Relaxed structures from a DFT study of CHNH adsorbed on Si-terminated Mo3Si(110)

They can include metastable forms and reference structures, such as a clean host or a free molecule. Learned potentials proposed many of the starting structures, and made any amorphous part.

A slab (CH2Mo48NSi24), relaxed in rev-vdW-DF2 with the first 32 atoms held:
76
Lattice="11.9807 0 0 -3.9936 11.2955 0 0 0 22.5" pbc="T T F"
Si 5.99 0 6
Si 9.984 1.412 6
Si 1.997 2.824 6
Si 5.99 4.236 6
Si -1.997 5.648 6
Si 1.997 7.06 6
Si 5.99 8.472 6
Si -1.997 9.884 6
Mo 0.499 0.706 6.865
Mo 3.494 0.706 6.865
Mo -0.499 3.53 6.865
Mo 8.486 3.53 6.865
Mo 4.493 6.354 6.865
Mo 7.488 6.354 6.865
Mo 0.499 9.178 6.865
Mo 3.494 9.178 6.865
Mo 7.987 0.706 7.729
Mo 5.99 2.118 7.729
Mo 3.994 3.53 7.729
Mo 1.997 4.942 7.729
Mo 0 6.354 7.729
Mo -1.997 7.766 7.729
Mo 7.987 9.178 7.729
Mo 5.99 10.589 7.729
Mo 1.498 2.118 8.594
Mo 10.483 2.118 8.594
Mo 6.489 4.942 8.594
Mo 9.485 4.942 8.594
Mo 2.496 7.766 8.594
Mo 5.491 7.766 8.594
Mo -1.498 10.589 8.594
Mo 1.498 10.589 8.594
Si 0.003 0.019 9.44
Si 3.987 1.402 9.438
Si -0.003 4.233 9.427
Si 4.008 5.665 9.442
Si 7.973 7.048 9.442
Si 0.011 8.477 9.425
Si 3.993 9.878 9.415
Si 8 2.832 9.453
Mo 6.551 0.781 10.31
Mo 5.454 3.439 10.322
Mo 2.558 3.62 10.316
Mo 1.44 6.274 10.322
Mo -1.44 6.442 10.317
Mo -2.559 9.091 10.315
Mo 6.532 9.266 10.315
Mo 9.419 0.63 10.367
Mo 9.999 3.548 11.135
Mo -0.024 10.564 11.139
Mo 2.001 0.708 11.156
Mo 0.037 2.15 11.156
Mo 7.992 4.946 11.172
Mo 5.99 6.353 11.169
Mo 3.999 7.773 11.173
Mo 1.995 9.175 11.163
Mo 4.444 2.057 12.102
Mo 0.463 4.878 12.11
Mo 3.557 5.013 12.103
Mo 8.442 7.707 12.111
Mo -0.452 7.829 12.099
Mo 7.551 10.661 12.084
Mo 7.561 2.195 12.157
Mo 4.359 10.485 12.168
Si 5.957 0.079 12.643
Si 10.101 1.407 12.686
Si 2.067 2.9 12.694
Si 5.964 4.163 12.707
Si -1.946 5.709 12.689
Si 1.956 6.992 12.691
Si 6.044 8.553 12.701
Si -2.046 9.815 12.689
C 7.994 0.363 13.884
N 8.765 1.546 13.948
H 7.438 0.164 14.814
H 8.75 2.124 14.795

A slab (CH2Mo48NSi24), relaxed in rev-vdW-DF2 with the first 32 atoms held:
76
Lattice="11.9807 0 0 -3.9936 11.2955 0 0 0 22.5" pbc="T T F"
Si 5.99 0 6
Si 9.984 1.412 6
Si 1.997 2.824 6
Si 5.99 4.236 6
Si -1.997 5.648 6
Si 1.997 7.06 6
Si 5.99 8.472 6
Si -1.997 9.884 6
Mo 0.499 0.706 6.865
Mo 3.494 0.706 6.865
Mo -0.499 3.53 6.865
Mo 8.486 3.53 6.865
Mo 4.493 6.354 6.865
Mo 7.488 6.354 6.865
Mo 0.499 9.178 6.865
Mo 3.494 9.178 6.865
Mo 7.987 0.706 7.729
Mo 5.99 2.118 7.729
Mo 3.994 3.53 7.729
Mo 1.997 4.942 7.729
Mo 0 6.354 7.729
Mo -1.997 7.766 7.729
Mo 7.987 9.178 7.729
Mo 5.99 10.589 7.729
Mo 1.498 2.118 8.594
Mo 10.483 2.118 8.594
Mo 6.489 4.942 8.594
Mo 9.485 4.942 8.594
Mo 2.496 7.766 8.594
Mo 5.491 7.766 8.594
Mo -1.498 10.589 8.594
Mo 1.498 10.589 8.594
Si 0.007 0.013 9.438
Si 3.99 1.395 9.42
Si 7.996 2.829 9.42
Si -0.013 4.214 9.447
Si 4 5.652 9.433
Si 7.984 7.045 9.43
Si 0.001 8.485 9.438
Si 3.979 9.875 9.429
Mo 9.423 0.639 10.312
Mo 5.452 3.44 10.312
Mo 2.569 3.595 10.321
Mo 1.43 6.265 10.313
Mo -1.442 6.431 10.322
Mo -2.55 9.093 10.319
Mo 6.558 9.259 10.313
Mo 6.547 0.799 10.366
Mo 5.999 6.368 11.141
Mo 3.994 7.752 11.149
Mo 1.987 0.7 11.168
Mo -0.004 2.112 11.163
Mo 9.958 3.505 11.182
Mo 7.979 4.928 11.163
Mo 1.988 9.149 11.157
Mo 0.008 10.599 11.178
Mo 4.472 10.47 12.041
Mo 4.406 2.023 12.123
Mo 0.45 4.872 12.107
Mo 3.535 5.019 12.098
Mo 8.444 7.693 12.104
Mo -0.457 7.822 12.108
Mo 7.527 10.646 12.111
Mo 7.505 2.198 12.23
Si 9.936 1.325 12.703
Si 2.028 2.888 12.699
Si 5.9 4.224 12.675
Si -1.959 5.697 12.69
Si 1.94 6.978 12.691
Si 6.05 8.516 12.685
Si -2.047 9.808 12.693
Si 2.072 11.249 12.712
C 5.601 2.316 13.869
N 6.563 1.271 13.968
H 7.107 1.137 14.83
H 5.454 2.882 14.801

A slab (CH2Mo48NSi24), relaxed in rev-vdW-DF2 with the first 32 atoms held:
76
Lattice="11.9807 0 0 -3.9936 11.2955 0 0 0 22.5" pbc="T T F"
Si 5.99 0 6
Si 9.984 1.412 6
Si 1.997 2.824 6
Si 5.99 4.236 6
Si -1.997 5.648 6
Si 1.997 7.06 6
Si 5.99 8.472 6
Si -1.997 9.884 6
Mo 0.499 0.706 6.865
Mo 3.494 0.706 6.865
Mo -0.499 3.53 6.865
Mo 8.486 3.53 6.865
Mo 4.493 6.354 6.865
Mo 7.488 6.354 6.865
Mo 0.499 9.178 6.865
Mo 3.494 9.178 6.865
Mo 7.987 0.706 7.729
Mo 5.99 2.118 7.729
Mo 3.994 3.53 7.729
Mo 1.997 4.942 7.729
Mo 0 6.354 7.729
Mo -1.997 7.766 7.729
Mo 7.987 9.178 7.729
Mo 5.99 10.589 7.729
Mo 1.498 2.118 8.594
Mo 10.483 2.118 8.594
Mo 6.489 4.942 8.594
Mo 9.485 4.942 8.594
Mo 2.496 7.766 8.594
Mo 5.491 7.766 8.594
Mo -1.498 10.589 8.594
Mo 1.498 10.589 8.594
Si 0.006 0.014 9.439
Si 3.989 1.401 9.44
Si 7.997 2.837 9.439
Si -0.002 4.23 9.406
Si 3.999 5.666 9.444
Si 7.984 7.045 9.444
Si 0.003 8.471 9.422
Si 3.983 9.874 9.436
Mo 9.424 0.62 10.319
Mo 6.55 0.793 10.318
Mo 5.44 3.449 10.32
Mo 2.552 3.61 10.31
Mo -1.446 6.435 10.345
Mo -2.548 9.098 10.314
Mo 6.545 9.261 10.319
Mo 1.442 6.268 10.355
Mo 2 0.707 11.151
Mo -0.001 2.118 11.162
Mo 9.973 3.533 11.152
Mo 7.98 4.93 11.179
Mo 5.994 6.355 11.166
Mo 4.008 7.783 11.176
Mo 2.011 9.174 11.153
Mo 0.003 10.59 11.158
Mo 4.448 2.057 12.104
Mo 7.535 2.184 12.111
Mo 0.359 4.757 12.091
Mo 3.535 5.008 12.103
Mo 8.443 7.707 12.103
Mo -0.371 7.963 12.069
Mo 4.451 10.526 12.111
Mo 7.536 10.653 12.104
Si 6.041 0.065 12.683
Si 9.937 1.35 12.684
Si 2.051 2.881 12.692
Si 5.929 4.172 12.696
Si -1.954 5.75 12.749
Si 1.982 6.984 12.745
Si 6.055 8.539 12.695
Si -2.046 9.835 12.696
C -0.235 5.766 13.867
N 0.45 7.055 13.887
H 0.447 7.573 14.773
H -0.382 5.311 14.858

A slab (CH2Mo48NSi24), relaxed in rev-vdW-DF2 with the first 32 atoms held:
76
Lattice="11.9807 0 0 -3.9936 11.2955 0 0 0 22.5" pbc="T T F"
Si 5.99 0 6
Si 9.984 1.412 6
Si 1.997 2.824 6
Si 5.99 4.236 6
Si -1.997 5.648 6
Si 1.997 7.06 6
Si 5.99 8.472 6
Si -1.997 9.884 6
Mo 0.499 0.706 6.865
Mo 3.494 0.706 6.865
Mo -0.499 3.53 6.865
Mo 8.486 3.53 6.865
Mo 4.493 6.354 6.865
Mo 7.488 6.354 6.865
Mo 0.499 9.178 6.865
Mo 3.494 9.178 6.865
Mo 7.987 0.706 7.729
Mo 5.99 2.118 7.729
Mo 3.994 3.53 7.729
Mo 1.997 4.942 7.729
Mo 0 6.354 7.729
Mo -1.997 7.766 7.729
Mo 7.987 9.178 7.729
Mo 5.99 10.589 7.729
Mo 1.498 2.118 8.594
Mo 10.483 2.118 8.594
Mo 6.489 4.942 8.594
Mo 9.485 4.942 8.594
Mo 2.496 7.766 8.594
Mo 5.491 7.766 8.594
Mo -1.498 10.589 8.594
Mo 1.498 10.589 8.594
Si 0.02 0.022 9.449
Si 3.978 1.398 9.439
Si 7.996 2.819 9.411
Si -0.002 4.237 9.441
Si 3.996 5.667 9.427
Si 7.991 7.053 9.438
Si 0.013 8.478 9.425
Si 3.987 9.884 9.427
Mo 9.433 0.625 10.323
Mo 6.549 0.786 10.315
Mo 5.419 3.433 10.313
Mo 2.526 3.619 10.31
Mo -1.418 6.425 10.345
Mo -2.524 9.084 10.327
Mo 6.56 9.27 10.311
Mo 1.429 6.277 10.394
Mo 7.945 4.9 11.097
Mo 6.006 6.352 11.148
Mo 4.048 7.801 11.135
Mo 2.004 0.718 11.168
Mo 0.014 2.155 11.19
Mo 9.978 3.51 11.151
Mo 2.002 9.185 11.151
Mo -0.004 10.594 11.17
Mo 3.604 4.986 12.035
Mo 4.437 2.053 12.109
Mo 7.535 2.171 12.105
Mo 8.442 7.676 12.109
Mo -0.413 7.883 12.121
Mo 4.454 10.523 12.101
Mo 7.543 10.653 12.111
Mo 0.438 5.023 12.331
Si 9.834 5.614 12.645
Si 6.04 0.067 12.686
Si 9.949 1.35 12.692
Si 2.043 2.929 12.706
Si 5.971 4.154 12.684
Si 2.21 7.103 12.707
Si 6.071 8.548 12.692
Si -2.046 9.826 12.704
N -0.102 6.693 13.873
C 1.204 6.249 14.039
H -0.768 6.497 14.632
H 1.514 5.772 14.975
